Relaxed surfaces of PoZnAs31Al31 (R3m)

Miller indices refer to the conventional cell with roughly a = 16.1 Å, c = 19.7 Å. A slab's termination, or an adsorbate's site, needn't be the most stable one. Unless it was free, the lattice is the bulk crystal's, which may come from another functional.

A (11-20) slab (62 Al, 62 As, 2 Po and 2 Zn atoms), relaxed in r2SCAN with the first 64 atoms held:
128
Lattice="11.3938 0 0 -0.004 16.1118 0 0 0 28.4222" pbc="T T F"
As 0.011 0.002 11.138
Al 1.445 2.024 11.183
Al 7.103 2.02 11.166
As -0.001 4.022 11.184
As 5.702 4.033 11.175
Al 1.422 6.029 11.191
Al 7.105 6.037 11.194
As 0.009 8.058 11.219
As 5.696 8.051 11.185
Al 1.443 10.08 11.175
Al 7.101 10.076 11.191
As -0.003 12.078 11.174
As 5.7 12.089 11.182
Al 1.42 14.085 11.167
Al 7.103 14.093 11.163
As 5.694 16.107 11.172
Al 9.832 16.104 13.012
Al 4.277 0.022 13.185
As 2.882 2.023 13.155
As 8.517 2.043 13.18
Al 4.278 4.018 13.175
Al 9.978 4.046 13.205
As 2.847 6.036 13.199
As 8.536 6.044 13.193
Al 4.267 8.049 13.195
Al 9.963 8.053 13.215
As 2.847 10.065 13.2
As 8.54 10.067 13.195
Al 4.283 12.068 13.184
Al 9.969 12.073 13.178
As 2.875 14.087 13.166
As 8.509 14.065 13.18
As 5.689 0 15.207
Po 0.042 0.06 15.207
Al 7.103 2.013 15.207
Zn 1.643 2.324 15.207
As 5.687 4.028 15.207
As 11.372 4.076 15.207
Al 7.114 6.037 15.207
Al 1.403 6.05 15.207
As -0.001 8.064 15.207
As 5.693 8.053 15.207
Al 1.429 10.049 15.207
Al 7.116 10.066 15.207
As 11.377 12.037 15.207
As 5.693 12.079 15.207
Al 1.543 13.91 15.207
Al 7.099 14.102 15.207
Al 4.277 0.022 17.23
As 8.517 2.043 17.235
Al 4.278 4.018 17.24
Al 9.978 4.046 17.21
As 2.847 6.036 17.215
As 8.536 6.044 17.222
Al 4.267 8.049 17.22
Al 9.963 8.053 17.2
As 2.847 10.065 17.215
As 8.54 10.067 17.22
Al 4.283 12.068 17.231
Al 9.969 12.073 17.236
As 2.875 14.087 17.249
As 8.509 14.065 17.235
As 2.882 2.023 17.26
Al 9.832 16.104 17.402
Po 11.253 8.064 6.77
As 11.245 0.012 6.938
As 11.173 12.172 6.916
As 11.229 3.946 6.973
As 5.559 4.03 6.98
As 5.564 8.055 6.978
As 5.55 12.084 6.99
As 5.552 16.106 6.974
Al 1.032 1.967 7.644
Al 6.712 2.008 7.637
Al 1.101 5.848 7.627
Zn 1.158 10.383 7.62
Al 0.98 14.109 7.615
Al 6.718 14.095 7.642
Al 6.715 6.045 7.65
Al 6.711 10.076 7.652
Al 10.009 0 9.066
Al 4.321 4.017 9.109
Al 10.006 4.015 9.123
Al 4.313 8.08 9.103
Al 4.299 12.065 9.121
Al 10.033 12.111 9.07
Al 4.303 16.094 9.1
As 2.893 2.005 9.174
As 8.577 2.01 9.181
As 2.9 6.038 9.203
As 8.574 6.027 9.201
Al 9.941 8.062 9.217
As 2.894 10.065 9.206
As 8.578 10.099 9.197
As 2.864 14.088 9.163
As 8.577 14.102 9.189
As 0.04 4.025 19.212
As 5.74 4.049 19.238
As 0.037 8.052 19.195
As 5.729 8.055 19.22
As 0.037 12.077 19.223
As 5.729 12.064 19.235
As 5.737 16.106 19.228
As 0.042 0.005 19.279
Al 1.49 2.027 19.304
Al 7.144 2.028 19.318
Al 1.465 6.039 19.287
Al 7.169 6.052 19.306
Al 1.464 10.06 19.29
Al 7.163 10.059 19.303
Al 1.456 14.09 19.308
Al 7.141 14.08 19.324
Al 3.873 0.009 20.768
Al 9.566 0.001 20.817
Al 3.869 4.029 20.771
Al 9.577 4.032 20.761
Al 3.863 8.051 20.761
Al 9.583 8.053 20.755
Al 3.858 12.073 20.767
Al 9.567 12.076 20.771
As 8.404 2.024 21.436
As 2.697 6.042 21.421
As 8.422 6.047 21.428
As 2.693 10.062 21.424
As 8.413 10.06 21.426
As 2.71 14.098 21.424
As 8.402 14.085 21.44
As 2.711 2.015 21.451

A (11-20) slab (62 Al, 62 As, 2 Po and 2 Zn atoms), relaxed in r2SCAN with the first 64 atoms held:
128
Lattice="11.3938 0 0 -0.004 16.1118 0 0 0 28.6214" pbc="T T F"
As 0.001 0.008 11.219
Al 1.431 1.993 11.219
Al 7.118 2.01 11.219
As 5.695 4.023 11.219
As 11.379 3.981 11.219
Al 1.545 5.854 11.219
Al 7.101 6.046 11.219
Po 0.04 8.116 11.219
As 5.687 8.056 11.219
Al 7.101 10.069 11.219
Zn 1.641 10.38 11.219
As 5.685 12.084 11.219
As 11.37 12.132 11.219
Al 1.401 14.106 11.219
Al 7.112 14.093 11.219
As 5.691 16.109 11.219
As 2.849 2.009 13.227
As 8.542 2.011 13.232
Al 4.285 4.012 13.242
Al 9.971 4.017 13.248
As 8.511 6.009 13.247
Al 4.275 8.078 13.241
As 8.515 10.099 13.246
Al 9.976 12.102 13.221
As 2.845 14.092 13.227
As 8.534 14.1 13.233
Al 4.265 16.105 13.232
Al 9.961 16.109 13.212
As 2.877 6.031 13.261
As 2.88 10.079 13.272
Al 4.276 12.074 13.252
Al 9.834 8.048 13.414
As 0.011 0.002 15.207
Al 7.103 2.02 15.235
As 5.702 4.033 15.244
Al 1.443 10.08 15.244
As -0.003 12.078 15.243
Al 1.42 14.085 15.236
Al 7.103 14.093 15.232
As 5.694 16.107 15.241
Al 1.445 2.024 15.252
As -0.001 4.022 15.253
Al 1.422 6.029 15.26
Al 7.105 6.037 15.263
As 0.009 8.058 15.288
As 5.696 8.051 15.254
Al 7.101 10.076 15.261
As 5.7 12.089 15.251
Al 9.832 16.104 17.081
As 2.882 2.023 17.224
As 8.517 2.043 17.249
Al 4.278 4.018 17.244
Al 9.969 12.073 17.247
As 2.875 14.087 17.235
As 8.509 14.065 17.249
Al 4.277 0.022 17.254
Al 9.978 4.046 17.274
As 2.847 6.036 17.269
As 8.536 6.044 17.262
Al 4.267 8.049 17.264
Al 9.963 8.053 17.284
As 2.847 10.065 17.269
As 8.54 10.067 17.264
Al 4.283 12.068 17.253
As 5.552 0.003 7.009
As 5.544 4 6.983
As 11.256 4.022 7.017
As 5.565 8.05 6.995
As 11.311 8.068 6.958
As 5.568 12.12 6.967
As 11.255 12.081 7.03
As 11.251 16.106 7.02
Al 6.69 6.016 7.643
Al 6.691 10.095 7.647
Al 1.024 2.003 7.681
Al 6.722 2.004 7.667
Al 1.019 6.035 7.679
Al 1.058 10.091 7.703
Al 1.025 14.093 7.688
Al 6.733 14.112 7.657
Al 9.868 8.051 8.923
Al 4.331 4.006 9.124
Al 10.006 4.017 9.131
Al 4.327 8.071 9.129
Al 4.335 12.092 9.104
Al 4.312 16.104 9.141
Al 10.007 16.11 9.146
As 2.889 2.007 9.222
As 8.578 2.011 9.222
As 2.917 6.028 9.19
As 8.544 6.011 9.199
As 2.947 10.085 9.175
As 8.55 10.098 9.202
Al 10.018 12.105 9.155
As 2.887 14.095 9.23
As 8.572 14.104 9.224
As 5.725 0.004 19.25
As 5.72 4.041 19.242
As 5.733 12.064 19.247
Po 0.044 0.076 19.337
Al 7.128 2.029 19.326
As 0.039 4.04 19.267
Al 1.443 6.043 19.343
Al 7.155 6.041 19.338
As 0.032 8.062 19.276
As 5.73 8.054 19.259
Al 1.468 10.054 19.349
Al 7.162 10.057 19.337
As 0.021 12.054 19.263
Al 1.591 13.936 19.345
Al 7.119 14.091 19.326
Zn 1.767 2.291 19.41
Al 9.582 4.059 20.802
Al 3.866 8.041 20.807
Al 9.562 8.047 20.813
Al 3.905 12.058 20.829
Al 9.553 12.066 20.819
Al 3.902 0.049 20.852
Al 3.917 4.016 20.871
Al 9.301 16.104 20.984
As 8.299 2.099 21.497
As 2.708 6.036 21.46
As 8.383 6.048 21.475
As 2.714 10.063 21.478
As 8.394 10.058 21.472
As 8.273 14.011 21.512
As 2.767 14.086 21.481
As 2.816 2.036 21.64

A (01-12) slab (62 Al, 62 As, 2 Po and 2 Zn atoms), relaxed in r2SCAN with the first 63 atoms held:
128
Lattice="11.3938 0 0 0 16.1147 0 0 0 28.414" pbc="T T F"
As 0.017 0 11.139
As 5.701 0 11.181
Al 1.425 2.029 11.175
Al 7.111 2.023 11.17
As 0.003 4.034 11.18
As 5.694 4.025 11.19
Al 7.118 6.025 11.176
Al 1.418 6.055 11.204
As 0.023 8.057 11.233
As 5.709 8.057 11.186
Al 1.418 10.06 11.204
Al 7.118 10.09 11.176
As 0.003 12.081 11.18
As 5.694 12.09 11.19
Al 1.425 14.086 11.175
Al 7.111 14.091 11.17
Al 9.851 0 13.011
Al 4.294 0 13.203
As 2.885 2.028 13.166
As 8.519 2.042 13.188
Al 4.291 4.044 13.194
Al 9.974 4.041 13.187
As 2.86 6.043 13.202
As 8.549 6.049 13.193
Al 4.282 8.057 13.194
Al 9.993 8.057 13.208
As 2.86 10.072 13.202
As 8.549 10.065 13.193
Al 4.291 12.07 13.194
Al 9.974 12.074 13.187
As 2.885 14.087 13.166
As 8.519 14.073 13.188
As 5.708 0 15.213
Al 7.121 2.022 15.235
Al 1.561 2.195 15.206
As 5.7 4.035 15.209
As 11.386 4.069 15.215
Al 7.129 6.045 15.207
Al 1.433 6.065 15.211
As 0.003 8.057 15.222
As 5.703 8.057 15.21
Al 1.433 10.05 15.211
Al 7.129 10.07 15.207
As 11.386 12.046 15.215
As 5.7 12.079 15.209
Al 1.561 13.92 15.206
Al 7.121 14.092 15.235
Po 11.356 0 15.273
Al 4.294 0 17.227
As 8.516 2.053 17.237
Al 4.295 4.041 17.234
Al 9.953 4.025 17.237
As 2.856 6.045 17.225
As 8.548 6.05 17.223
Al 4.28 8.057 17.224
Al 9.967 8.057 17.207
As 2.856 10.07 17.225
As 8.548 10.065 17.223
Al 4.295 12.073 17.234
Al 9.953 12.09 17.237
As 8.516 14.062 17.237
As 2.88 2.027 17.257
As 2.88 14.087 17.257
Po 11.311 8.057 6.668
As 11.254 0 6.937
As 5.548 0 6.977
As 5.536 4.027 6.978
As 11.229 3.968 6.983
As 5.566 8.057 6.981
As 5.536 12.088 6.978
As 11.229 12.146 6.983
Al 1.028 1.981 7.644
Al 6.706 2.017 7.638
Al 1.13 5.863 7.627
Al 1.13 10.251 7.627
Al 1.028 14.134 7.644
Al 6.706 14.098 7.638
Al 6.715 6.032 7.662
Al 6.715 10.083 7.662
Al 4.319 0 9.111
Al 10.009 0 9.071
Al 4.324 4.02 9.118
Al 9.981 4.029 9.128
Al 4.342 8.057 9.104
Al 4.324 12.094 9.118
Al 9.981 12.086 9.128
As 2.888 2.011 9.185
As 8.577 2.004 9.175
As 2.905 6.044 9.224
As 8.576 6.029 9.179
As 2.905 10.071 9.224
As 8.576 10.086 9.179
As 2.888 14.104 9.185
As 8.577 14.11 9.175
Zn 9.91 8.057 9.3
Zn 9.775 0 17.534
As 5.749 0 19.219
As 0.043 4.029 19.218
As 5.729 4.051 19.237
As 0.039 8.057 19.2
As 5.734 8.057 19.222
As 0.043 12.086 19.218
As 5.729 12.063 19.237
As 0.079 0 19.304
Al 1.464 2.014 19.339
Al 7.154 2.041 19.295
Al 1.463 6.045 19.299
Al 7.166 6.051 19.303
Al 1.463 10.07 19.299
Al 7.166 10.064 19.303
Al 1.464 14.1 19.339
Al 7.154 14.074 19.295
Al 3.888 0 20.769
Al 9.595 0 20.788
Al 3.872 4.046 20.78
Al 9.568 4.022 20.761
Al 3.864 8.057 20.764
Al 9.579 8.057 20.755
Al 3.872 12.069 20.78
Al 9.568 12.093 20.761
As 2.741 2.022 21.445
As 8.403 2.015 21.418
As 8.418 6.046 21.421
As 2.694 6.053 21.431
As 2.694 10.062 21.431
As 8.418 10.068 21.421
As 2.741 14.093 21.445
As 8.403 14.1 21.418
